Relaxed structures from a DFT study of Zn on Ga's site in GaAs (F-43m)

They can include metastable forms, forms that only their symmetry keeps from distorting, and reference structures, such as a clean host or a free molecule. Many lattices were held, and may come from another functional. Learned potentials proposed many of the starting structures, and made any amorphous part.

A supercell with the defect (108 As, 107 Ga and 1 Zn atoms, charge -1), relaxed in r2SCAN:
216
Lattice="0 0 -17.0037 17.0042 0 0 0 -17.0043 0" pbc="T T T"
As 1.418 -15.589 -15.59
As 7.085 -15.587 -15.588
As 12.753 -15.587 -15.586
As 4.251 -12.753 -15.589
As 9.919 -12.753 -15.587
As 15.587 -12.752 -15.586
As 1.416 -9.918 -15.585
As 7.087 -9.92 -15.59
As 12.754 -9.919 -15.586
As 4.25 -7.085 -15.586
As 9.917 -7.085 -15.589
As 15.588 -7.086 -15.585
As 1.417 -4.252 -15.586
As 7.084 -4.251 -15.586
As 12.753 -4.251 -15.588
As 4.251 -1.418 -15.587
As 9.919 -1.417 -15.587
As 15.586 -1.415 -15.589
Ga 0.002 -14.173 -14.173
Ga 5.668 -14.17 -14.17
Ga 11.339 -14.168 -14.167
Ga 2.835 -11.337 -14.168
Ga 8.503 -11.335 -14.169
Ga 14.178 -11.329 -14.162
Ga 0 -8.503 -14.158
Ga 5.671 -8.504 -14.172
Ga 11.334 -8.5 -14.172
Ga 2.827 -5.676 -14.162
Ga 8.501 -5.669 -14.168
Ga 14.17 -5.668 -14.167
Ga 5.665 -2.837 -14.167
Ga 11.337 -2.835 -14.169
Ga 17.002 -2.832 -14.172
Ga 2.833 -0.002 -14.169
Ga 8.502 0 -14.169
Ga 14.171 0.001 -14.168
As 4.251 -15.588 -12.754
As 9.92 -15.587 -12.753
As 15.587 -15.586 -12.752
As 1.416 -12.759 -12.76
As 7.086 -12.754 -12.754
As 12.755 -12.751 -12.751
As 4.257 -9.918 -12.76
As 9.92 -9.919 -12.752
As 7.084 -7.085 -12.752
As 12.748 -7.087 -12.758
As 4.249 -4.253 -12.751
As 9.918 -4.251 -12.753
As 15.589 -4.246 -12.758
As 1.417 -1.418 -12.752
As 7.084 -1.418 -12.753
As 12.753 -1.416 -12.753
As 15.589 -9.918 -12.742
As 1.415 -7.087 -12.742
Ga 2.835 -14.168 -11.337
Ga 8.503 -14.169 -11.336
Ga 14.178 -14.162 -11.329
Ga 0.029 -11.326 -11.326
Ga 5.666 -11.337 -11.337
Ga 11.345 -11.329 -11.329
Ga 2.824 -8.532 -11.325
Ga 8.502 -8.502 -11.334
Ga 14.182 -8.474 -11.324
Ga 5.66 -5.676 -11.329
Ga 11.339 -5.668 -11.337
Ga 16.976 -5.68 -11.324
Ga 2.827 -2.843 -11.328
Ga 8.501 -2.836 -11.335
Ga 14.17 -2.837 -11.336
Ga 0 0 -11.334
Ga 5.667 -0.002 -11.336
Ga 11.338 0.001 -11.335
As 1.416 -15.585 -9.919
As 7.087 -15.589 -9.92
As 12.754 -15.586 -9.92
As 4.256 -12.759 -9.919
As 9.92 -12.752 -9.92
As 15.588 -12.742 -9.918
As 1.409 -9.912 -9.914
As 7.082 -9.918 -9.919
As 12.764 -9.918 -9.918
As 4.239 -7.086 -9.918
As 9.921 -7.086 -9.918
As 15.595 -7.093 -9.911
As 1.415 -4.262 -9.918
As 7.084 -4.252 -9.92
As 12.748 -4.246 -9.917
As 4.25 -1.418 -9.92
As 9.917 -1.415 -9.92
As 15.588 -1.419 -9.918
Ga 0 -14.159 -8.502
Ga 5.67 -14.172 -8.505
Ga 11.334 -14.173 -8.5
Ga 2.823 -11.325 -8.533
Ga 8.502 -11.334 -8.502
Ga 14.181 -11.326 -8.473
Zn 0.001 -8.504 -8.5
Ga 5.657 -8.502 -8.502
Ga 11.348 -8.503 -8.502
Ga 2.824 -5.679 -8.473
Ga 8.502 -5.67 -8.502
Ga 14.182 -5.68 -8.53
Ga 0 -2.846 -8.502
Ga 5.671 -2.832 -8.5
Ga 11.334 -2.832 -8.504
Ga 2.832 0 -8.502
Ga 8.502 0 -8.503
Ga 14.172 0 -8.502
As 4.249 -15.585 -7.085
As 9.917 -15.589 -7.085
As 15.587 -15.585 -7.086
As 7.083 -12.752 -7.085
As 12.747 -12.759 -7.086
As 1.414 -12.741 -7.088
As 4.238 -9.917 -7.088
As 9.921 -9.918 -7.086
As 15.592 -9.912 -7.093
As 1.409 -7.09 -7.093
As 7.083 -7.085 -7.086
As 12.764 -7.087 -7.087
As 9.92 -4.252 -7.085
As 15.589 -4.262 -7.087
As 4.257 -4.245 -7.086
As 1.416 -1.419 -7.086
As 7.087 -1.415 -7.085
As 12.754 -1.418 -7.085
Ga 5.666 -17.003 -5.669
Ga 2.826 -14.161 -5.676
Ga 8.5 -14.169 -5.669
Ga 14.169 -14.168 -5.667
Ga 5.659 -11.328 -5.676
Ga 11.338 -11.337 -5.667
Ga 16.974 -11.325 -5.68
Ga 2.823 -8.472 -5.68
Ga 8.502 -8.502 -5.67
Ga 14.18 -8.532 -5.678
Ga 0.029 -5.679 -5.678
Ga 5.666 -5.667 -5.667
Ga 11.345 -5.676 -5.675
Ga 2.835 -2.836 -5.667
Ga 8.503 -2.836 -5.669
Ga 14.178 -2.843 -5.675
Ga 0 0 -5.67
Ga 11.338 -0.002 -5.669
As 1.416 -15.585 -4.253
As 7.084 -15.586 -4.252
As 12.752 -15.588 -4.251
As 4.248 -12.75 -4.254
As 9.917 -12.754 -4.251
As 1.414 -9.917 -4.264
As 7.083 -9.919 -4.253
As 9.92 -7.085 -4.253
As 15.588 -7.086 -4.263
As 7.086 -4.25 -4.251
As 12.755 -4.253 -4.253
As 4.251 -1.415 -4.251
As 9.919 -1.418 -4.251
As 15.587 -1.418 -4.253
As 15.588 -12.758 -4.246
As 12.746 -9.918 -4.245
As 4.256 -7.086 -4.246
As 1.416 -4.245 -4.245
Ga 2.833 -17.002 -2.836
Ga 5.664 -14.167 -2.838
Ga 11.336 -14.17 -2.835
Ga 17.001 -14.172 -2.832
Ga 2.826 -11.328 -2.844
Ga 8.5 -11.335 -2.836
Ga 14.169 -11.337 -2.836
Ga 0 -8.502 -2.846
Ga 5.67 -8.499 -2.832
Ga 11.334 -8.505 -2.832
Ga 2.835 -5.667 -2.836
Ga 8.503 -5.669 -2.836
Ga 14.178 -5.676 -2.842
Ga 0.002 -2.832 -2.832
Ga 5.668 -2.834 -2.835
Ga 11.339 -2.837 -2.837
Ga 8.502 0 -2.835
Ga 14.171 -0.002 -2.836
As 4.251 -15.586 -1.419
As 9.919 -15.587 -1.417
As 15.586 -15.589 -1.415
As 1.417 -12.752 -1.419
As 7.084 -12.753 -1.419
As 12.752 -12.754 -1.416
As 4.249 -9.919 -1.42
As 9.916 -9.92 -1.415
As 15.588 -9.918 -1.42
As 1.416 -7.085 -1.42
As 7.087 -7.084 -1.415
As 12.754 -7.085 -1.419
As 4.251 -4.25 -1.416
As 9.92 -4.251 -1.418
As 15.587 -4.252 -1.419
As 1.418 -1.415 -1.415
As 7.085 -1.417 -1.417
As 12.753 -1.418 -1.418
Ga 2.833 -14.169 -0.002
Ga 8.502 -14.169 -0.001
Ga 14.171 -14.169 0.001
Ga 0 -11.334 -0.001
Ga 5.666 -11.335 -0.002
Ga 11.338 -11.335 0.001
Ga 2.832 -8.502 -0.001
Ga 8.502 -8.502 0
Ga 14.172 -8.502 0
Ga 0 -5.67 0
Ga 5.667 -5.669 0.001
Ga 11.338 -5.669 -0.001
Ga 2.833 -2.836 0.001
Ga 8.502 -2.835 0
Ga 14.171 -2.836 -0.001
Ga -0.001 0 0
Ga 5.667 0 -0.001
Ga 11.337 0 0
